Relaxed structures: Pm-3m Ba3SnO(100) on Pm-3n Mo3Ge(100)

4 cells of Ba3SnO(100) on 5 of Mo3Ge(100), with [001] along [012]; the film is strained by +1.4% and +1.4% in the plane and −0.8% along its normal. The learned potential PET-MAD placed the film on the substrate, for up to three pairs of terminations. DFT then relaxed up to 6 Å on each side of the interface, with the rest of the substrate held and the rest of the film rigid, and the same atoms of each slab alone.

The interface (36 Ba, 25 Ge, 75 Mo, 12 O and 12 Sn atoms), relaxed in r2SCAN+rVV10:
160
Lattice="4.9318 9.8635 0 -9.8635 4.9318 0 0 0 40.32" pbc="T T F"
Ge -2.465 2.467 7.023
Ge -7.397 7.399 7.023
Ge -2.465 7.399 7.023
Ge 2.466 7.399 7.023
Ge -2.465 12.331 7.023
Mo -8.619 4.929 7.239
Mo -6.171 4.933 7.235
Mo -3.687 4.929 7.239
Mo -1.239 4.933 7.235
Mo 1.245 4.929 7.239
Mo -6.171 9.865 7.235
Mo -3.687 9.861 7.239
Mo -1.239 9.865 7.235
Mo 1.244 9.861 7.239
Mo 3.693 9.865 7.235
Mo -4.93 2.466 8.029
Mo 0.002 2.466 8.029
Mo -4.93 7.397 8.029
Mo 0.002 7.397 8.029
Mo -4.93 12.329 8.029
Mo -2.465 1.24 9.453
Mo -7.397 3.698 9.453
Mo -2.465 3.697 9.453
Ge -9.862 4.932 9.513
Ge -4.93 4.932 9.513
Ge 0.002 4.932 9.513
Mo -7.396 6.171 9.453
Mo -2.465 6.171 9.453
Mo 2.467 6.171 9.453
Mo -7.397 8.629 9.453
Mo -2.465 8.629 9.453
Mo 2.467 8.629 9.453
Ge -4.93 9.864 9.513
Ge 0.002 9.864 9.513
Mo -2.464 11.103 9.453
Mo -4.932 2.466 10.587
Mo 0 2.466 10.587
Mo -4.932 7.398 10.587
Mo 0 7.398 10.587
Mo -4.932 12.33 10.587
Ge -2.466 2.466 11.87
Mo -8.631 4.932 11.87
Mo -6.165 4.932 11.87
Mo -3.699 4.932 11.87
Mo -1.233 4.932 11.87
Mo 1.233 4.932 11.87
Ge -7.398 7.398 11.87
Ge -2.466 7.398 11.87
Ge 2.466 7.398 11.87
Mo -6.165 9.864 11.87
Mo -3.699 9.864 11.87
Mo -1.233 9.863 11.87
Mo 1.233 9.864 11.87
Mo 3.699 9.864 11.87
Ge -2.466 12.329 11.87
Mo -0.004 2.475 13.071
Mo -4.936 7.398 13.081
Mo 0.009 7.388 13.081
Mo -4.937 12.334 13.104
Mo -0.004 12.326 13.095
Mo -2.461 3.681 14.34
Ge -4.955 4.919 14.283
Mo -7.41 6.192 14.331
Mo -2.465 6.169 14.323
Mo 2.469 6.18 14.325
Mo -7.399 8.624 14.323
Mo -2.452 8.602 14.332
Ge -4.902 9.878 14.282
Ge 0.016 9.853 14.311
Ge 4.913 9.867 14.318
Mo -2.46 11.112 14.326
Mo -2.467 13.551 14.321
Mo -2.482 1.245 14.358
Ge 0.004 4.938 14.368
Mo 2.475 8.631 14.353
Mo -0.03 2.49 15.546
Mo -4.928 7.399 15.504
Mo 0.027 7.376 15.566
Mo -4.906 12.342 15.6
Mo -0.013 12.321 15.581
Mo -3.686 4.994 16.597
Mo -6.176 9.803 16.582
Mo -8.621 4.94 16.661
Mo -6.176 4.97 16.689
Mo -3.677 9.819 16.692
Mo -1.246 9.883 16.661
Mo -1.268 4.896 16.827
Mo 1.25 4.951 16.834
Mo 1.224 9.782 16.81
Mo 3.69 9.928 16.817
Ge -2.405 7.389 16.927
Ge 2.594 7.36 16.879
Ge -2.498 12.354 16.933
Ge -2.589 2.456 16.969
Ge -7.413 7.409 16.969
Mo -0.104 2.564 17.884
Mo -4.912 7.345 17.872
Mo 0.212 7.332 17.951
Mo -0.209 11.885 17.996
Mo -4.832 12.865 18.059
Sn 2.43 9.26 19.43
Sn -0.014 4.92 19.636
Ba -3.571 4.156 19.774
Ba -6.295 10.499 19.758
Ba -8.075 5.987 19.855
Ba -1.761 8.745 19.856
Sn -2.511 12.284 20.022
Sn -4.919 7.318 20.6
Ba 1.193 7.358 22.338
Ba -5.001 13.461 22.278
Ba -1.218 2.374 22.368
Ba 0.001 11.07 22.35
O -3.648 3.637 22.596
O -8.693 6.096 22.609
O -1.206 8.602 22.616
O -6.235 11.007 22.595
Ba -2.413 6.112 22.738
Ba -7.469 8.569 22.736
Ba -6.175 4.798 22.768
Ba -3.728 9.882 22.761
Ba -3.713 3.635 25.257
Sn -0.014 4.868 25.257
Ba -8.644 6.101 25.257
Sn -4.946 7.333 25.257
Ba -1.247 8.566 25.257
Sn 2.452 9.799 25.257
Ba -6.179 11.032 25.257
Sn -2.48 12.265 25.257
Ba -1.247 2.402 27.956
O -3.713 3.635 27.956
Ba -6.179 4.868 27.956
O -8.644 6.101 27.956
Ba -2.48 6.101 27.956
Ba 1.219 7.333 27.956
Ba -7.412 8.566 27.956
O -1.247 8.566 27.956
Ba -3.713 9.799 27.956
O -6.179 11.032 27.956
Ba -0.014 11.032 27.956
Ba -4.946 13.498 27.956
Ba -3.716 3.628 30.662
Ba -8.648 6.094 30.662
Ba -1.25 8.56 30.662
Ba -6.182 11.026 30.662
Sn -0.009 4.862 30.854
Sn -4.941 7.328 30.854
Sn 2.457 9.794 30.854
Sn -2.475 12.26 30.854
O -3.705 3.635 33.202
O -8.637 6.101 33.202
O -1.239 8.567 33.202
O -6.171 11.033 33.202
Ba -1.249 2.395 33.36
Ba -6.181 4.861 33.36
Ba -2.475 6.085 33.364
Ba 1.217 7.326 33.36
Ba -7.407 8.55 33.364
Ba -3.715 9.792 33.36
Ba -0.009 11.016 33.364
Ba -4.941 13.482 33.364

The strained slab of Pm-3m Ba3SnO(100) alone (36 Ba, 12 O and 12 Sn atoms), relaxed in r2SCAN+rVV10:
60
Lattice="4.9318 9.8635 0 -9.8635 4.9318 0 0 0 26.88" pbc="T T F"
Ba -3.714 3.67 6.671
Ba -8.646 6.136 6.671
Ba -1.248 8.602 6.672
Ba -6.179 11.068 6.672
Sn -0.015 4.904 7.18
Sn -4.947 7.37 7.18
Sn 2.451 9.835 7.18
Sn -2.481 12.301 7.18
Ba -1.249 2.438 9.442
O -3.715 3.671 9.373
Ba -6.178 4.903 9.442
O -8.646 6.137 9.372
Ba -2.481 6.138 9.442
Ba 1.219 7.369 9.441
Ba -7.413 8.602 9.441
O -1.248 8.602 9.373
Ba -3.715 9.836 9.442
O -6.18 11.069 9.373
Ba -0.016 11.067 9.442
Ba -4.946 13.536 9.442
Ba -3.713 3.669 12.152
Sn -0.014 4.902 12.152
Ba -8.645 6.135 12.152
Sn -4.946 7.368 12.152
Ba -1.247 8.601 12.152
Sn 2.452 9.834 12.152
Ba -6.179 11.067 12.152
Sn -2.48 12.3 12.152
Ba -1.247 2.437 14.851
O -3.713 3.669 14.851
Ba -6.179 4.902 14.851
O -8.645 6.135 14.851
Ba -2.48 6.135 14.851
Ba 1.219 7.368 14.851
Ba -7.412 8.601 14.851
O -1.247 8.601 14.851
Ba -3.713 9.834 14.851
O -6.179 11.067 14.851
Ba -0.014 11.067 14.851
Ba -4.946 13.533 14.851
Ba -3.716 3.663 17.556
Ba -8.648 6.129 17.556
Ba -1.25 8.595 17.556
Ba -6.182 11.061 17.556
Sn -0.01 4.897 17.749
Sn -4.941 7.363 17.749
Sn 2.456 9.829 17.749
Sn -2.476 12.295 17.749
O -3.706 3.67 20.097
O -8.637 6.136 20.097
O -1.24 8.601 20.097
O -6.172 11.067 20.097
Ba -1.249 2.429 20.255
Ba -6.181 4.895 20.255
Ba -2.475 6.119 20.258
Ba 1.217 7.361 20.255
Ba -7.407 8.585 20.258
Ba -3.715 9.827 20.255
Ba -0.01 11.051 20.258
Ba -4.941 13.517 20.258

The interface (36 Ba, 25 Ge, 75 Mo, 12 O and 12 Sn atoms), relaxed in r2SCAN+rVV10:
160
Lattice="4.9318 9.8635 0 -9.8635 4.9318 0 0 0 40.32" pbc="T T F"
Mo -4.928 2.466 6.777
Mo 0.004 2.466 6.777
Mo -4.928 7.398 6.777
Mo 0.003 7.398 6.777
Mo -4.928 12.329 6.777
Ge -0.004 0.002 7.492
Ge -4.936 4.934 7.492
Ge -0.004 4.934 7.492
Ge -4.936 9.866 7.492
Ge -0.004 9.866 7.492
Mo -7.4 3.707 7.961
Mo -2.468 3.707 7.961
Mo -7.398 6.156 7.966
Mo -2.466 6.156 7.966
Mo 2.466 6.156 7.966
Mo -7.4 8.639 7.961
Mo -2.468 8.639 7.961
Mo 2.464 8.639 7.961
Mo -2.466 11.088 7.966
Mo 2.466 11.088 7.966
Mo -4.93 2.467 9.086
Mo 0.001 2.467 9.086
Mo -4.93 7.398 9.086
Mo 0.002 7.398 9.086
Mo -4.93 12.33 9.086
Mo -8.655 4.933 10.279
Mo -6.14 4.932 10.276
Mo -3.723 4.933 10.279
Mo -1.208 4.932 10.276
Mo 1.209 4.933 10.279
Mo -6.14 9.864 10.276
Mo -3.723 9.864 10.279
Mo -1.208 9.864 10.276
Mo 1.209 9.864 10.279
Mo 3.724 9.864 10.276
Ge -2.463 2.468 10.351
Ge -7.394 7.4 10.351
Ge -2.463 7.4 10.351
Ge 2.469 7.4 10.351
Ge -2.463 12.331 10.351
Mo -4.929 2.465 11.562
Mo 0.002 2.465 11.562
Mo -4.929 7.396 11.562
Mo 0.002 7.396 11.562
Mo -4.929 12.328 11.562
Ge 0 0 12.768
Mo -2.466 1.233 12.768
Mo -7.398 3.699 12.768
Mo -2.466 3.699 12.768
Ge -4.932 4.932 12.768
Ge 0 4.932 12.768
Mo -7.398 6.165 12.768
Mo -2.466 6.165 12.768
Mo 2.466 6.165 12.768
Mo -7.398 8.631 12.768
Mo -2.466 8.631 12.768
Mo 2.466 8.631 12.768
Ge -4.932 9.864 12.768
Ge 0 9.864 12.768
Mo -2.466 11.097 12.768
Mo -4.931 2.465 14.071
Mo 0.014 2.472 14.077
Mo -4.941 7.4 14.078
Mo 0.011 7.395 14.078
Mo -4.944 12.322 14.078
Ge -2.458 2.509 15.151
Mo -8.633 4.944 15.175
Mo -6.158 4.933 15.192
Mo -1.242 4.947 15.196
Mo 1.235 4.935 15.193
Mo -3.718 4.95 15.247
Ge -7.404 7.395 15.211
Ge -2.465 7.397 15.195
Ge 2.474 7.4 15.211
Mo -3.687 9.847 15.194
Mo -1.211 9.845 15.25
Mo 3.704 9.85 15.176
Mo -6.164 9.858 15.193
Mo 1.228 9.863 15.191
Ge -2.471 12.285 15.153
Mo -4.928 2.466 16.591
Mo -0.018 2.457 16.616
Mo -4.957 7.391 16.603
Mo 0.027 7.402 16.604
Mo -4.911 12.333 16.617
Mo -7.401 3.761 17.361
Mo 2.478 11.034 17.361
Mo -2.51 3.697 17.556
Ge -0.039 4.887 17.57
Mo 2.516 6.111 17.566
Mo -7.46 6.209 17.594
Mo -2.514 6.17 17.573
Mo -2.411 8.621 17.575
Mo 2.528 8.586 17.595
Mo -7.443 8.679 17.572
Ge -4.889 9.902 17.569
Mo -2.424 11.095 17.561
Ge -4.927 14.79 17.66
Ge -5.001 4.94 17.765
Ge 0.08 9.861 17.768
Ba -0.046 6.762 20.035
Ba -4.844 8.027 20.032
Sn 3.528 7.539 20.144
Ba -2.289 1.31 20.164
Sn -3.365 4.806 20.193
Sn -8.389 7.243 20.175
Sn -1.553 9.981 20.18
Ba -2.507 13.507 20.165
Ba -7.373 9.833 22.459
O -2.419 1.25 22.85
O -7.353 3.688 22.849
Ba -1.116 3.761 22.786
Ba -9.789 4.982 22.808
O 0.033 6.216 22.833
Ba -2.409 7.444 22.834
O -4.892 8.597 22.835
Ba -3.817 11.083 22.753
Ba 0.024 12.289 22.763
Ba -6.086 6.14 22.905
Ba 1.33 8.622 22.902
Ba -2.42 1.236 25.481
Ba -7.352 3.702 25.481
Sn -3.653 4.935 25.481
Ba 0.046 6.168 25.481
Sn -8.584 7.401 25.481
Ba -4.886 8.634 25.481
Sn -1.187 9.867 25.481
Sn -6.119 12.332 25.481
O -2.42 1.236 28.179
Ba -4.886 2.469 28.179
O -7.352 3.702 28.179
Ba -1.187 3.702 28.179
Ba -9.817 4.935 28.179
Ba -6.119 6.168 28.179
O 0.046 6.168 28.179
Ba -2.42 7.401 28.179
O -4.886 8.634 28.179
Ba 1.279 8.634 28.179
Ba -7.352 9.867 28.179
Ba -3.653 11.1 28.179
Ba -2.423 1.23 30.885
Ba -7.355 3.695 30.885
Ba 0.043 6.161 30.885
Ba -4.889 8.627 30.885
Sn -3.648 4.929 31.078
Sn -8.58 7.395 31.078
Sn -1.182 9.861 31.078
Sn -6.114 12.327 31.078
O -2.412 1.236 33.426
O -7.344 3.702 33.426
O 0.054 6.168 33.426
O -4.878 8.634 33.426
Ba -4.888 2.462 33.584
Ba -1.182 3.686 33.587
Ba -9.819 4.928 33.584
Ba -6.114 6.152 33.587
Ba -2.422 7.394 33.584
Ba 1.284 8.618 33.587
Ba -7.354 9.86 33.584
Ba -3.648 11.084 33.587

The interface (36 Ba, 25 Ge, 75 Mo, 12 O and 12 Sn atoms), relaxed in r2SCAN+rVV10:
160
Lattice="4.9318 9.8635 0 -9.8635 4.9318 0 0 0 40.32" pbc="T T F"
Ge -2.465 2.467 6.719
Ge -7.397 7.399 6.719
Ge -2.465 7.399 6.719
Ge 2.466 7.399 6.719
Ge -2.465 12.331 6.719
Mo -8.619 4.929 6.935
Mo -6.171 4.933 6.931
Mo -3.687 4.929 6.935
Mo -1.239 4.933 6.931
Mo 1.245 4.929 6.935
Mo -6.171 9.865 6.931
Mo -3.687 9.861 6.935
Mo -1.239 9.865 6.931
Mo 1.244 9.861 6.935
Mo 3.693 9.865 6.931
Mo -4.93 2.466 7.725
Mo 0.002 2.466 7.725
Mo -4.93 7.397 7.725
Mo 0.002 7.397 7.725
Mo -4.93 12.329 7.725
Mo -2.465 1.24 9.149
Mo -7.397 3.698 9.149
Mo -2.465 3.697 9.149
Mo -7.396 6.171 9.149
Mo -2.465 6.171 9.149
Mo 2.467 6.171 9.149
Mo -7.397 8.629 9.149
Mo -2.465 8.629 9.149
Mo 2.467 8.629 9.149
Mo -2.464 11.103 9.149
Ge -9.862 4.932 9.209
Ge -4.93 4.932 9.209
Ge 0.002 4.932 9.209
Ge -4.93 9.864 9.209
Ge 0.002 9.864 9.209
Mo -4.932 2.466 10.283
Mo 0 2.466 10.283
Mo -4.932 7.398 10.283
Mo 0 7.398 10.283
Mo -4.932 12.33 10.283
Ge -2.466 2.466 11.566
Mo -8.631 4.932 11.566
Mo -6.165 4.932 11.566
Mo -3.699 4.932 11.566
Mo -1.233 4.932 11.566
Mo 1.233 4.932 11.566
Ge -7.398 7.398 11.566
Ge -2.466 7.398 11.566
Ge 2.466 7.398 11.566
Mo -6.165 9.864 11.566
Mo -3.699 9.864 11.566
Mo -1.233 9.863 11.566
Mo 1.233 9.864 11.566
Mo 3.699 9.864 11.566
Ge -2.466 12.329 11.566
Mo 0.003 2.474 12.746
Mo -4.931 7.397 12.747
Mo -0.004 7.389 12.745
Mo -4.936 2.475 12.818
Mo -4.928 12.322 12.81
Mo -2.486 1.252 14.022
Mo -2.467 3.68 14.025
Ge -4.959 4.928 14.023
Ge 0.001 4.929 14.006
Mo -7.404 6.192 14.043
Mo -2.481 6.173 14.034
Mo 2.468 6.184 14.024
Mo -7.381 8.619 14.029
Mo -2.463 8.602 14.037
Mo 2.485 8.608 14.023
Ge -4.902 9.865 14.019
Ge 0.003 9.868 13.997
Ge 4.921 9.865 13.999
Mo -2.468 13.554 14.049
Mo -2.466 11.108 14.05
Mo 0.015 2.479 15.195
Mo -4.938 7.397 15.222
Mo -0.004 7.381 15.192
Mo -0.015 12.309 15.3
Mo -4.922 12.355 15.279
Mo -6.179 9.847 16.34
Mo -1.258 4.907 16.423
Mo -8.588 4.971 16.378
Mo -3.691 4.96 16.353
Mo 1.249 4.954 16.416
Mo -1.267 9.812 16.375
Mo 1.222 9.79 16.373
Mo 3.73 9.932 16.4
Mo -6.187 4.982 16.483
Mo -3.697 9.81 16.494
Ge -2.46 12.326 16.621
Ge -2.607 2.441 16.704
Ge 2.593 7.416 16.732
Ge -2.434 7.342 16.781
Ge -7.432 7.459 16.809
Mo -0.139 2.548 17.472
Mo 0.123 7.288 17.474
Mo -4.927 7.438 17.481
Mo -0.032 11.562 17.806
Mo -4.907 12.974 17.778
Ba -3.516 3.972 19.74
Ba 2.442 9.757 19.714
Ba -6.373 10.646 19.716
O -4.971 13.196 19.744
O 0.019 11.305 19.772
Ba -8.394 6.171 19.858
Ba -1.567 8.482 19.852
Ba -0.016 4.898 20.132
Ba -2.49 12.228 20.063
O -2.448 6.16 20.466
O -7.442 8.469 20.465
Ba -4.968 7.295 20.634
Ba 0.078 11.051 22.659
Ba -5.059 13.423 22.671
Sn -1.275 2.338 22.767
Sn -6.239 4.759 22.794
Sn 1.219 7.349 22.784
Sn -3.687 9.848 22.796
Ba -2.328 6.006 22.885
Ba -7.613 8.604 22.88
Ba -3.729 3.606 25.489
Ba -0.03 4.839 25.489
Ba -8.661 6.072 25.489
O -2.496 6.072 25.489
Ba -4.962 7.305 25.489
O -7.428 8.538 25.489
Ba -1.263 8.538 25.489
Ba 2.435 9.771 25.489
Ba -6.195 11.004 25.489
O -0.03 11.004 25.489
Ba -2.496 12.236 25.489
O -4.962 13.47 25.489
Sn -1.263 2.373 28.188
Sn -6.195 4.839 28.188
Ba -2.496 6.072 28.188
Sn 1.203 7.305 28.188
Ba -7.428 8.538 28.188
Sn -3.729 9.771 28.188
Ba -0.03 11.004 28.188
Ba -4.962 13.47 28.188
Ba -3.734 3.612 30.857
Ba -0.027 4.847 30.86
Ba -8.665 6.077 30.857
Ba -4.958 7.312 30.86
Ba -1.268 8.543 30.857
Ba 2.439 9.778 30.86
Ba -6.2 11.009 30.857
Ba -2.493 12.244 30.86
O -2.506 6.084 31.001
O -7.438 8.55 31.001
O -0.041 11.015 31.001
O -4.972 13.481 31.001
Sn -1.268 2.382 33.214
Sn -6.2 4.848 33.214
Sn 1.198 7.314 33.214
Sn -3.734 9.78 33.214
Ba -2.496 6.073 33.692
Ba -7.428 8.539 33.692
Ba -0.03 11.005 33.692
Ba -4.962 13.471 33.692

The strained slab of Pm-3m Ba3SnO(100) alone (36 Ba, 12 O and 12 Sn atoms), relaxed in r2SCAN+rVV10:
60
Lattice="4.9318 9.8635 0 -9.8635 4.9318 0 0 0 26.88" pbc="T T F"
Ba -3.814 3.56 6.591
Ba -0.051 4.675 6.589
Ba -8.809 5.89 6.597
Ba -5.149 7.22 6.598
Ba -1.432 8.326 6.591
Ba 2.224 9.703 6.594
Ba -6.261 10.986 6.593
Ba -2.541 12.089 6.591
O -2.634 5.985 6.797
O -7.577 8.406 6.798
O -0.129 10.911 6.797
O -5.076 13.334 6.798
Sn -1.382 2.261 9.21
Sn -6.313 4.727 9.21
Sn 1.084 7.192 9.21
Sn -3.847 9.659 9.21
Ba -2.613 5.955 9.349
Ba -7.544 8.427 9.349
Ba -0.151 10.891 9.349
Ba -5.078 13.357 9.349
Ba -3.85 3.497 12.05
Ba -0.151 4.73 12.05
Ba -8.782 5.963 12.05
O -2.617 5.963 12.05
Ba -5.083 7.196 12.05
O -7.549 8.429 12.05
Ba -1.384 8.429 12.05
Ba 2.315 9.662 12.05
Ba -6.316 10.895 12.05
O -0.151 10.895 12.05
Ba -2.617 12.128 12.05
O -5.083 13.361 12.05
Sn -1.384 2.264 14.749
Sn -6.316 4.73 14.749
Ba -2.617 5.963 14.749
Sn 1.082 7.196 14.749
Ba -7.549 8.429 14.749
Sn -3.85 9.662 14.749
Ba -0.151 10.895 14.749
Ba -5.083 13.361 14.749
Ba -3.854 3.503 17.418
Ba -0.147 4.738 17.421
Ba -8.786 5.969 17.418
Ba -5.079 7.204 17.421
Ba -1.389 8.435 17.418
Ba 2.318 9.67 17.421
Ba -6.32 10.9 17.418
Ba -2.613 12.135 17.421
O -2.627 5.975 17.562
O -7.559 8.441 17.562
O -0.161 10.907 17.562
O -5.093 13.373 17.562
Sn -1.389 2.273 19.775
Sn -6.321 4.739 19.775
Sn 1.077 7.205 19.775
Sn -3.855 9.671 19.775
Ba -2.617 5.964 20.253
Ba -7.549 8.43 20.253
Ba -0.151 10.896 20.253
Ba -5.083 13.362 20.253
